Relaxed structures from a DFT study of cyclo[C(CH3)(Si)CHCHCHCH] adsorbed on Si-terminated PtSi(011) (axes b < a < c)

They can include metastable forms and reference structures, such as a clean host or a free molecule. Learned potentials proposed many of the starting structures, and made any amorphous part.

A slab (C6H7Pt48Si49), relaxed in rev-vdW-DF2 with the first 48 atoms held:
110
Lattice="13.2958 0 0 -5.9615 11.8844 0 0 0 25" pbc="T T F"
Si 6.135 1.099 6
Si 12.101 1.52 6
Si 1.321 4.07 6
Si 7.286 4.491 6
Si -3.494 7.041 6
Si 2.472 7.462 6
Si 4.988 10.012 6
Si -2.342 10.433 6
Pt 3.877 0.831 6.859
Pt 8.06 2.352 6.859
Pt -0.938 3.802 6.859
Pt 3.245 5.323 6.859
Pt 7.544 6.773 6.859
Pt -1.569 8.294 6.859
Pt 2.729 9.744 6.859
Pt 6.912 11.265 6.859
Pt 10.164 0.376 7.21
Pt 1.167 1.826 7.21
Pt 5.35 3.347 7.21
Pt 9.648 4.797 7.21
Pt 0.535 6.318 7.21
Pt 4.834 7.768 7.21
Pt -4.279 9.289 7.21
Pt 0.019 10.739 7.21
Si 7.906 0.108 8.069
Si 10.422 2.658 8.069
Si 3.091 3.079 8.069
Si 5.607 5.629 8.069
Si -1.723 6.051 8.069
Si 0.793 8.601 8.069
Si 6.758 9.022 8.069
Si -4.021 11.572 8.069
Si 4.608 0.151 9.099
Si 7.124 2.701 9.099
Si -0.206 3.122 9.099
Si 2.31 5.672 9.099
Si 8.275 6.093 9.099
Si -2.505 8.643 9.099
Si 3.461 9.065 9.099
Si 5.977 11.615 9.099
Pt 0.567 0.984 9.958
Pt 4.866 2.433 9.958
Pt 9.049 3.955 9.958
Pt 0.051 5.405 9.958
Pt 4.234 6.926 9.958
Pt 8.533 8.376 9.958
Pt -0.58 9.897 9.958
Pt 3.719 11.347 9.958
Pt 2.149 3.457 10.245
Pt 6.952 0.468 10.252
Pt 11.166 1.964 10.258
Pt 6.35 4.938 10.289
Pt -2.675 6.426 10.295
Pt 1.54 7.912 10.26
Pt 5.815 9.385 10.278
Pt -3.268 10.862 10.264
Si 2.923 1.278 11.02
Si 8.932 1.64 11.13
Si 6.529 7.238 11.132
Si -0.689 7.595 11.139
Si 1.701 10.213 11.119
Si -2.008 4.268 11.154
Si 4.117 4.635 11.203
Si 7.812 10.523 11.156
Si 0.69 4.654 12.133
Si -0.488 1.168 12.253
Si 5.552 1.648 12.299
Si 8.071 4.206 12.321
Si 3.256 7.155 12.286
Si 9.251 7.577 12.334
Si -1.575 10.102 12.315
Si 4.403 10.543 12.295
Pt 1.51 2.415 12.824
Pt 10.527 0.968 13.041
Pt 0.94 6.912 13.025
Pt 0.407 11.344 13.027
Pt 3.582 0.433 13.139
Pt 5.692 3.943 13.12
Pt 10.084 5.373 13.112
Pt 5.228 8.355 13.05
Pt -3.9 9.889 13.123
Pt 7.847 1.915 13.224
Pt -1.197 3.37 13.246
Pt 7.269 6.355 13.216
Pt 2.447 9.332 13.191
Pt -1.717 7.831 13.272
Pt 6.711 10.814 13.258
Pt 2.918 4.867 13.38
Si 1.314 0.292 14.117
Si 3.788 2.694 14.147
Si 9.809 3.139 14.194
Si 4.959 6.117 14.184
Si 7.509 8.647 14.188
Si 0.193 9.11 14.191
Si 2.666 11.619 14.178
Si -0.804 5.628 14.271
Si 1.029 3.822 14.8
C 1.316 0.994 15.959
C 3.25 2.5 16.026
C 1.683 2.516 16.131
C 2.534 0.311 16.517
H 0.367 0.739 16.456
C 3.601 1.133 16.531
H 3.708 3.333 16.585
H 4.616 0.844 16.809
H -3.405 11.132 16.763
C 1.249 2.984 17.53
H 0.153 2.945 17.63
H 1.57 4.022 17.716
H 1.691 2.343 18.31

A slab (C6H7Pt48Si49), relaxed in rev-vdW-DF2 with the first 48 atoms held:
110
Lattice="13.2958 0 0 -5.9615 11.8844 0 0 0 25" pbc="T T F"
Si 6.135 1.099 6
Si 12.101 1.52 6
Si 1.321 4.07 6
Si 7.286 4.491 6
Si -3.494 7.041 6
Si 2.472 7.462 6
Si 4.988 10.012 6
Si -2.342 10.433 6
Pt 3.877 0.831 6.859
Pt 8.06 2.352 6.859
Pt -0.938 3.802 6.859
Pt 3.245 5.323 6.859
Pt 7.544 6.773 6.859
Pt -1.569 8.294 6.859
Pt 2.729 9.744 6.859
Pt 6.912 11.265 6.859
Pt 10.164 0.376 7.21
Pt 1.167 1.826 7.21
Pt 5.35 3.347 7.21
Pt 9.648 4.797 7.21
Pt 0.535 6.318 7.21
Pt 4.834 7.768 7.21
Pt -4.279 9.289 7.21
Pt 0.019 10.739 7.21
Si 7.906 0.108 8.069
Si 10.422 2.658 8.069
Si 3.091 3.079 8.069
Si 5.607 5.629 8.069
Si -1.723 6.051 8.069
Si 0.793 8.601 8.069
Si 6.758 9.022 8.069
Si -4.021 11.572 8.069
Si 4.608 0.151 9.099
Si 7.124 2.701 9.099
Si -0.206 3.122 9.099
Si 2.31 5.672 9.099
Si 8.275 6.093 9.099
Si -2.505 8.643 9.099
Si 3.461 9.065 9.099
Si 5.977 11.615 9.099
Pt 0.567 0.984 9.958
Pt 4.866 2.433 9.958
Pt 9.049 3.955 9.958
Pt 0.051 5.405 9.958
Pt 4.234 6.926 9.958
Pt 8.533 8.376 9.958
Pt -0.58 9.897 9.958
Pt 3.719 11.347 9.958
Pt 11.167 1.958 10.247
Pt 6.956 0.469 10.253
Pt 2.139 3.459 10.268
Pt 6.349 4.931 10.286
Pt -2.675 6.424 10.296
Pt 1.542 7.912 10.258
Pt 5.82 9.384 10.281
Pt -3.27 10.869 10.26
Si 2.895 1.298 11.029
Si 8.937 1.637 11.128
Si -2.014 4.262 11.14
Si 6.531 7.231 11.133
Si -0.686 7.592 11.136
Si 1.719 10.211 11.117
Si 4.14 4.601 11.221
Si 7.81 10.531 11.161
Si 0.69 4.658 12.119
Si -0.459 1.172 12.292
Si 5.551 1.648 12.314
Si 8.039 4.19 12.336
Si 3.301 7.143 12.283
Si 9.256 7.558 12.315
Si -1.539 10.074 12.3
Si 4.446 10.543 12.305
Pt 1.478 2.466 12.91
Pt 10.545 0.963 13.032
Pt 0.984 6.909 12.998
Pt 0.443 11.324 13.013
Pt 3.619 0.387 13.077
Pt 10.058 5.368 13.111
Pt 5.263 8.361 13.065
Pt -3.865 9.852 13.094
Pt 7.853 1.898 13.223
Pt -1.228 3.389 13.216
Pt 5.685 3.901 13.188
Pt 7.275 6.349 13.222
Pt 2.492 9.323 13.184
Pt -1.698 7.811 13.281
Pt 6.767 10.822 13.298
Pt 2.979 4.872 13.401
Si 1.445 0.24 14.129
Si 9.795 3.128 14.193
Si -0.861 5.655 14.239
Si 4.984 6.116 14.194
Si 7.544 8.64 14.194
Si 0.231 9.087 14.161
Si 2.69 11.611 14.18
Si 3.588 2.574 14.253
Si 1.044 4.185 14.791
C 1.806 0.856 15.953
C 2.658 2.177 15.987
H 2.348 0.009 16.408
C 1.652 3.285 16.423
C 0.55 1.213 16.678
H 3.432 2.079 16.768
H -0.225 0.477 16.899
C 0.464 2.529 16.928
H 3.097 4.848 16.916
H -0.393 3.031 17.385
C 2.243 4.326 17.374
H 1.496 5.084 17.655
H 2.592 3.833 18.297
